Relaxed point defects in TiCoGe (Pnma)

Each is one defect in a periodic cell, named by the atoms that it adds and removes. Nearby atoms may have rearranged, and its site needn't be the most stable one. Unless it was free, the lattice is the bulk crystal's, which may come from another functional.

One interstitial O atom (Co8Ge8OTi8, net moment 6.8 μB), relaxed in r2SCAN with the lattice free:
25
Lattice="12.4263 0 0.0709 18.6394 3.8401 0.1064 18.6789 0 7.145" pbc="T T T"
Co 20.814 2.877 0.473
Co 27.015 2.877 0.541
Ge 23.263 2.877 0.709
Ge 16.981 2.877 0.908
Ti 18.769 0.887 1.402
Ti 12.556 1.028 1.367
Ti 15.688 0.878 2.288
Ti 21.901 1.037 2.323
Ge 26.368 2.877 2.829
Ge 32.255 2.877 2.769
O 22.053 2.877 3.089
Co 23.931 2.877 3.16
Co 29.996 2.877 3.25
Co 19.591 0.95 4.013
Co 25.804 0.964 4.049
Ge 17.31 0.998 4.516
Ge 23.523 0.917 4.551
Ti 27.944 2.877 5.018
Ti 34.173 2.877 5.081
Ti 31.162 2.877 5.736
Ti 37.256 2.877 5.854
Ge 32.8 0.95 6.348
Ge 26.587 0.965 6.313
Co 28.911 0.917 6.788
Co 22.697 0.997 6.753
